Relaxed structures from a DFT study of these cases:
- a C dangling bond (backed by three Si) with added H near the interface of SiO2 on the polar faces of 4H-SiC (model 3)
- a C dangling bond (backed by three Si) near the interface of SiO2 on the polar faces of 4H-SiC (model 3)

They can include metastable forms and reference structures, such as a clean host or a free molecule. Learned potentials proposed many of the starting structures, and made any amorphous part.

A periodic cell (C91H7O62Si119, charge +1), relaxed in HSE06:
279
Lattice="11.0972 0 0 -0.4268 11.089 0 -0.2774 0.1456 26.3739" pbc="T T T"
C 4.102 4.49 0.605
C 3.26 7.484 0.588
C 8.027 0.788 0.672
C 5.02 1.526 0.697
C 1.943 2.181 0.74
C 10.119 3.015 0.729
C 7.127 3.763 0.669
C 1.145 5.221 0.743
C 5.498 9.653 0.69
C 0.029 0.057 0.75
C 9.288 5.965 0.784
C 0.322 8.174 0.792
C 8.506 8.989 0.81
C 2.401 10.414 0.832
C 6.281 6.71 1.08
Si 3.696 2.74 1.236
Si 9.766 1.266 1.281
Si 6.73 2.018 1.308
Si 0.717 3.497 1.339
Si 8.841 4.24 1.324
Si 5.811 4.912 1.301
Si 2.853 5.739 1.273
Si 4.941 7.991 1.319
Si 4.169 10.894 1.289
Si -0.106 6.458 1.369
Si 8.078 7.225 1.361
Si 2.012 8.666 1.376
Si 10.229 9.455 1.414
Si 7.168 10.188 1.374
Si 1.614 0.546 1.623
C 9.724 1.278 3.199
C 6.722 2.022 3.193
C 3.714 2.762 3.159
C 0.741 3.5 3.227
C 8.848 4.239 3.212
C 5.856 4.997 3.204
C 2.878 5.732 3.177
C -0.102 6.46 3.248
C 8.006 7.217 3.25
C 5.008 7.94 3.222
C 7.162 10.164 3.24
C 4.161 10.893 3.197
C 2.032 8.669 3.259
C 10.173 9.43 3.284
C 1.608 0.547 3.411
Si 8.435 2.509 3.839
Si 5.426 3.238 3.818
Si 2.45 4.002 3.831
Si 7.58 5.47 3.849
Si 4.566 6.216 3.845
Si 6.295 0.299 3.851
Si 3.335 1.051 3.89
Si 0.305 1.796 3.91
Si 10.562 4.736 3.863
Si 1.605 6.947 3.875
Si 9.74 7.705 3.887
Si 6.72 8.445 3.864
Si 3.723 9.186 3.87
Si 8.877 10.658 3.879
Si 0.763 9.892 3.951
C 6.298 0.296 5.736
C 8.434 2.514 5.73
C 5.439 3.261 5.71
C 2.458 4.003 5.727
C 10.569 4.741 5.749
C 7.574 5.477 5.732
C 4.582 6.218 5.729
C 6.718 8.43 5.744
C 3.326 1.048 5.769
C 0.317 1.79 5.783
C 1.607 6.953 5.76
C 9.716 7.697 5.767
C 3.736 9.175 5.755
C 0.758 9.903 5.816
C 8.866 10.65 5.762
Si 6.723 2.024 6.349
Si 1.607 0.556 6.409
Si 9.711 1.287 6.386
Si 3.735 2.777 6.37
Si 0.754 3.515 6.387
Si 8.863 4.243 6.359
Si 5.862 4.985 6.352
Si 2.88 5.721 6.38
Si -0.098 6.464 6.392
Si 8.006 7.202 6.373
Si 5.01 7.939 6.377
Si 2.035 8.67 6.415
Si 10.14 9.42 6.417
Si 7.155 10.154 6.375
Si 4.17 10.899 6.386
C 6.718 2.021 8.224
C 3.732 2.775 8.243
C 8.87 4.25 8.232
C 5.86 4.987 8.229
C 8.012 7.205 8.247
C 1.603 0.556 8.294
C 9.714 1.282 8.253
C 0.76 3.516 8.269
C 2.881 5.726 8.261
C -0.092 6.477 8.273
C 5.007 7.935 8.255
C 2.034 8.676 8.295
C 10.143 9.421 8.299
C 7.155 10.142 8.253
C 4.161 10.893 8.259
Si 7.155 3.754 8.832
Si 10.987 0.06 8.932
Si 8.007 0.784 8.86
Si 5.001 1.539 8.87
Si 2.039 2.285 8.919
Si 10.145 3.005 8.874
Si 4.149 4.491 8.888
Si 1.178 5.241 8.914
Si 9.298 5.981 8.88
Si 6.306 6.714 8.867
Si 3.304 7.44 8.924
Si 0.327 8.198 8.948
Si 8.442 8.917 8.922
Si 5.443 9.659 8.885
Si 2.455 10.404 8.918
C 8 0.771 10.725
C 4.991 1.537 10.746
C 10.146 2.994 10.745
C 7.159 3.757 10.688
C 6.316 6.717 10.737
C 10.98 0.068 10.835
C 2.043 2.292 10.82
C 4.142 4.492 10.773
C 1.174 5.245 10.806
C 9.317 5.986 10.758
C 3.296 7.435 10.826
C 8.454 8.906 10.827
C 5.44 9.652 10.762
C 2.453 10.409 10.805
C 0.335 8.213 10.86
Si 6.719 2.023 11.274
Si 8.879 4.249 11.302
Si 5.872 4.988 11.298
Si 1.604 0.564 11.435
Si 9.663 1.296 11.424
Si 0.736 3.52 11.407
Si 8.021 7.16 11.432
Si 5.021 7.92 11.386
Si 7.152 10.14 11.381
Si 4.169 10.894 11.388
Si 3.759 2.782 11.467
Si 2.87 5.705 11.474
Si -0.088 6.482 11.461
Si 2.048 8.701 11.491
Si 10.147 9.441 11.513
C 6.714 2.002 13.079
C 8.907 4.261 13.119
C 5.854 4.993 13.108
C 1.605 0.598 13.313
C 9.607 1.309 13.343
C 0.706 3.527 13.282
C 5.027 7.885 13.255
C 7.139 10.114 13.25
C 4.19 10.89 13.267
C 3.795 2.789 13.439
C 2.863 5.683 13.427
C -0.062 6.496 13.374
C 8.027 7.111 13.351
C 2.081 8.731 13.421
C 10.154 9.468 13.467
Si 6.325 0.339 13.762
Si 0.236 1.805 13.833
Si 8.28 2.662 13.844
Si 6.74 8.356 13.831
Si 3.36 1.031 13.911
Si 5.649 3.308 13.874
Si 10.511 4.769 13.881
Si 7.535 5.269 13.865
Si 4.632 6.143 13.855
Si 2.387 3.92 14.031
Si 1.65 7.005 14.03
Si 9.713 7.691 14.005
Si 3.857 9.167 13.956
Si 8.776 10.668 13.988
Si 0.807 10.003 14.061
C 7.161 3.736 15.085
O 6.455 0.562 15.375
O 0.086 1.88 15.442
O 3.42 0.849 15.531
O 10.204 4.844 15.508
O 4.857 5.933 15.463
H 9.694 7.663 15.486
O 6.71 8.252 15.453
O 4.235 9.145 15.582
O 8.458 10.679 15.618
O 2.046 3.643 15.659
O 1.773 7.208 15.664
O 1.013 10.257 15.703
H 7.165 3.73 16.17
Si 7.112 11.1 16.438
Si 1.01 2.66 16.507
Si 5.556 8.742 16.477
Si 2.393 0.18 16.586
Si 10.514 4.897 17.093
Si 4.712 6.044 17.059
Si 1.866 6.766 17.219
O 1.7 1.46 17.322
O 6.304 9.947 17.26
O 7.913 1.195 17.451
O 0.004 3.445 17.498
O 0.588 5.888 17.488
O 3.177 5.881 17.473
O 5.218 7.528 17.487
O 5.505 4.858 17.792
O 2.712 10.547 17.81
O 9.33 5.504 18.023
O 1.836 7.856 18.414
Si 7.611 1.659 18.944
O 7.044 3.168 18.993
Si 5.738 4.098 19.195
Si 9.633 6.281 19.439
O 10.525 7.65 19.434
Si 2.587 10.541 19.422
O 4.482 3.177 19.638
O 6.542 0.677 19.678
Si 0.926 8.221 19.715
O 9.006 1.587 19.765
O 1.173 9.829 19.844
O 3.843 9.63 19.913
O 8.187 6.705 20.002
O 3.072 0.945 20.066
O 6.014 5.213 20.329
O 10.405 5.182 20.363
O 5.877 7.865 20.501
Si 3.863 2.179 20.762
Si 6.784 6.559 20.77
Si 4.79 8.942 21.024
O 1.382 7.62 21.166
Si 6.295 0.598 21.285
Si 9.072 1.661 21.367
O 5.043 1.535 21.668
O 5.605 10.157 21.741
O 2.95 3.047 21.772
O 9.476 3.142 21.813
Si 10.369 4.477 21.808
O 10.121 0.61 21.998
O 7.619 1.233 21.97
O 3.83 8.149 22.048
O 2.841 5.703 22.081
Si 2.499 7.275 22.279
O 0.721 4.168 22.422
O 7.121 6.394 22.354
Si 2.317 4.266 22.607
O 9.632 5.498 22.8
O 8.721 9.621 23.286
Si 8.251 5.982 23.416
Si 9.495 11.038 23.445
O 2.062 7.561 23.859
O -0.135 11.009 24.124
O 2.7 4.23 24.205
O 8.686 7.254 24.3
Si 8.072 8.708 24.446
O 9.038 0.817 24.477
O 7.725 4.927 24.5
O 5.256 4.083 24.622
O 6.474 8.563 24.642
O 7.146 2.417 24.671
O 3.977 9.107 24.699
O 5.988 11.07 24.677
O 4.147 6.409 24.822
Si 3.197 7.721 25.043
Si 3.918 4.821 25.104
Si 7.602 0.981 25.189
Si 6.747 3.864 25.181
Si 5.398 9.658 25.212
Si 0.813 0.393 25.564
O 1.353 1.965 25.718
O 8.583 9.395 25.815
O 1.738 10.557 25.802
H 4.748 1.651 25.973
H 9.877 3.182 26.006
H 0.819 5.359 26.019
H 9.044 6.14 26.07
H 0.045 8.336 26.069

A periodic cell (C91H8O62Si119, charge +1, net moment 1 μB), relaxed in r2SCAN:
280
Lattice="11.0972 0 0 -0.4268 11.089 0 -0.2774 0.1456 26.3739" pbc="T T T"
C 4.12 4.493 0.595
C 3.27 7.483 0.579
C 0.031 0.044 0.738
C 8.027 0.781 0.661
C 5.025 1.521 0.686
C 1.959 2.167 0.731
C 10.126 3.003 0.718
C 7.131 3.758 0.666
C 1.153 5.211 0.732
C 6.307 6.703 0.748
C 5.505 9.64 0.667
C 9.294 5.959 0.781
C 0.328 8.166 0.777
C 8.504 8.975 0.806
C 2.413 10.412 0.823
Si 3.716 2.752 1.225
Si 9.759 1.256 1.267
Si 6.734 2.023 1.298
Si 0.715 3.494 1.33
Si 8.841 4.237 1.311
Si 5.846 4.977 1.294
Si 2.863 5.736 1.256
Si 8.022 7.197 1.332
Si 5.008 7.937 1.29
Si 4.19 10.881 1.274
Si -0.112 6.449 1.357
Si 2.02 8.648 1.366
Si 10.219 9.436 1.397
Si 7.168 10.179 1.359
Si 1.606 0.534 1.618
C 9.726 1.267 3.192
C 6.723 2.013 3.189
C 3.718 2.753 3.154
C 0.745 3.488 3.219
C 8.852 4.228 3.206
C 5.856 4.973 3.185
C 2.881 5.724 3.169
C -0.1 6.451 3.241
C 8.013 7.208 3.219
C 5.006 7.934 3.189
C 7.162 10.154 3.232
C 4.166 10.881 3.19
C 2.036 8.661 3.25
C 10.173 9.417 3.274
C 1.61 0.535 3.403
Si 6.297 0.291 3.842
Si 8.433 2.502 3.831
Si 5.434 3.249 3.812
Si 2.456 3.995 3.822
Si 7.572 5.468 3.83
Si 4.581 6.209 3.825
Si 6.719 8.424 3.842
Si 3.342 1.041 3.879
Si 0.304 1.786 3.903
Si 10.559 4.73 3.854
Si 1.607 6.936 3.865
Si 9.72 7.688 3.873
Si 3.741 9.162 3.854
Si 0.761 9.877 3.942
Si 8.873 10.644 3.868
C 6.299 0.284 5.735
C 8.435 2.502 5.729
C 5.44 3.247 5.713
C 2.46 3.991 5.727
C 10.571 4.73 5.747
C 7.576 5.466 5.727
C 4.585 6.207 5.723
C 6.72 8.418 5.737
C 3.738 9.164 5.75
C 3.327 1.036 5.765
C 0.318 1.779 5.781
C 1.61 6.942 5.757
C 9.718 7.685 5.764
C 0.759 9.892 5.814
C 8.867 10.637 5.76
Si 6.722 2.011 6.348
Si 5.864 4.974 6.347
Si 1.61 0.543 6.405
Si 9.711 1.274 6.383
Si 3.74 2.764 6.368
Si 0.757 3.505 6.385
Si 8.862 4.233 6.355
Si 2.887 5.711 6.373
Si -0.096 6.455 6.388
Si 8.006 7.19 6.367
Si 5.013 7.926 6.37
Si 2.041 8.66 6.409
Si 10.142 9.405 6.413
Si 7.154 10.138 6.37
Si 4.17 10.884 6.381
C 6.719 2.009 8.23
C 3.732 2.763 8.249
C 8.87 4.239 8.237
C 5.861 4.976 8.233
C 1.603 0.545 8.297
C 9.714 1.27 8.258
C 0.76 3.504 8.273
C 2.881 5.715 8.264
C -0.092 6.465 8.278
C 8.012 7.193 8.251
C 5.008 7.923 8.258
C 2.033 8.665 8.298
C 10.143 9.41 8.303
C 7.155 10.13 8.257
C 4.161 10.882 8.263
Si 7.155 3.742 8.839
Si 8.007 0.771 8.867
Si 5.002 1.525 8.875
Si 2.04 2.272 8.924
Si 10.146 2.993 8.88
Si 4.152 4.478 8.892
Si 1.18 5.229 8.918
Si 9.299 5.969 8.886
Si 6.307 6.702 8.873
Si 3.306 7.428 8.927
Si 8.442 8.905 8.926
Si 5.443 9.646 8.889
Si 2.457 10.391 8.922
Si 10.562 11.136 8.936
Si 0.329 8.186 8.951
C 7.999 0.76 10.738
C 7.157 3.746 10.701
C 4.99 1.526 10.758
C 2.041 2.28 10.83
C 10.145 2.984 10.758
C 4.142 4.481 10.784
C 1.173 5.234 10.816
C 9.314 5.975 10.77
C 6.314 6.706 10.75
C 3.295 7.425 10.835
C 8.452 8.896 10.838
C 5.439 9.641 10.772
C 2.451 10.398 10.814
C 10.553 11.145 10.845
C 0.333 8.201 10.87
Si 6.716 2.015 11.293
Si 8.874 4.24 11.32
Si 5.869 4.978 11.317
Si 9.661 1.285 11.438
Si 0.734 3.509 11.423
Si 8.018 7.151 11.448
Si 5.018 7.911 11.402
Si 7.149 10.13 11.398
Si 4.166 10.884 11.401
Si 1.601 0.552 11.45
Si 3.756 2.773 11.478
Si 2.867 5.695 11.486
Si -0.091 6.471 11.475
Si 2.045 8.691 11.503
Si 10.144 9.43 11.527
C 6.713 1.992 13.101
C 8.902 4.248 13.139
C 5.854 4.981 13.131
C 1.603 0.584 13.33
C 0.705 3.513 13.3
C 5.025 7.876 13.273
C 7.137 10.104 13.27
C 4.187 10.878 13.281
C 9.61 1.293 13.36
C 2.862 5.671 13.442
C -0.065 6.482 13.393
C 8.025 7.104 13.373
C 2.078 8.718 13.434
C 3.789 2.777 13.454
C 10.152 9.455 13.487
Si 6.319 0.328 13.785
Si 3.357 1.02 13.93
Si 0.235 1.791 13.856
Si 8.278 2.651 13.873
Si 5.644 3.296 13.903
Si 10.508 4.755 13.901
Si 7.532 5.261 13.896
Si 4.629 6.135 13.878
Si 6.735 8.347 13.859
Si 1.649 6.993 14.049
Si 9.712 7.679 14.031
Si 3.851 9.157 13.976
Si 8.773 10.656 14.013
Si 2.384 3.91 14.056
Si 0.804 9.989 14.082
C 7.159 3.725 15.12
O 6.442 0.551 15.398
O 0.086 1.863 15.466
O 10.197 4.817 15.526
O 4.852 5.932 15.486
H 9.698 7.647 15.513
O 6.696 8.246 15.483
O 3.421 0.84 15.55
O 4.221 9.142 15.605
O 8.451 10.671 15.644
O 2.045 3.631 15.685
O 1.778 7.196 15.681
O 1.013 10.24 15.724
H 7.165 3.719 16.206
Si 1.009 2.642 16.537
Si 5.54 8.74 16.51
Si 7.103 11.098 16.468
Si 2.4 0.162 16.609
Si 10.503 4.876 17.115
Si 4.704 6.036 17.086
Si 1.861 6.748 17.238
O 1.703 1.441 17.349
O 6.291 9.946 17.292
O 7.906 1.199 17.47
O -0.001 3.425 17.526
O 0.577 5.874 17.496
O 3.168 5.851 17.493
O 5.195 7.526 17.519
O 5.513 4.855 17.808
O 2.731 10.523 17.819
O 9.312 5.484 18.033
O 1.833 7.844 18.424
Si 7.604 1.661 18.969
O 7.041 3.172 19.019
Si 5.727 4.093 19.216
O 10.509 7.639 19.427
Si 2.587 10.521 19.434
Si 9.625 6.261 19.452
O 4.469 3.162 19.633
O 6.536 0.669 19.696
Si 0.91 8.212 19.72
O 9.002 1.602 19.785
O 1.159 9.822 19.839
O 3.837 9.605 19.926
O 8.179 6.668 20.026
O 3.072 0.927 20.072
O 5.98 5.207 20.357
O 10.424 5.162 20.357
O 5.881 7.862 20.516
Si 3.854 2.169 20.768
Si 6.771 6.545 20.797
Si 4.78 8.924 21.049
O 1.358 7.613 21.17
Si 6.285 0.589 21.309
Si 9.057 1.685 21.391
O 5.037 1.538 21.683
O 2.927 3.036 21.763
O 9.409 3.182 21.84
Si 10.358 4.485 21.821
O 5.583 10.149 21.767
O 10.138 0.657 22.004
O 7.614 1.215 21.994
O 2.796 5.687 22.097
O 3.817 8.118 22.058
Si 2.468 7.265 22.294
O 0.694 4.126 22.449
O 7.105 6.384 22.381
Si 2.295 4.241 22.623
O 9.652 5.562 22.778
O 8.733 9.63 23.25
Si 8.262 5.993 23.428
Si 9.499 11.047 23.434
O 2.012 7.586 23.859
O -0.127 10.998 24.111
O 2.703 4.181 24.211
O 8.669 7.271 24.315
Si 8.056 8.732 24.413
O 9.04 0.822 24.47
O 7.779 4.906 24.498
O 6.449 8.609 24.523
O 5.282 4.126 24.602
O 7.147 2.424 24.657
O 3.953 9.113 24.684
O 5.961 11.099 24.659
O 4.084 6.403 24.757
Si 3.168 7.725 25.036
Si 3.918 4.818 25.095
Si 7.596 0.985 25.177
Si 6.762 3.873 25.183
Si 5.383 9.67 25.18
Si 0.807 0.38 25.554
O 1.373 1.953 25.704
O 8.54 9.432 25.785
O 1.756 10.566 25.788
H 4.756 1.648 25.961
H 9.881 3.173 25.993
H 0.823 5.349 26.007
H 6.049 6.848 26.027
H 9.049 6.122 26.066
H 0.047 8.321 26.053
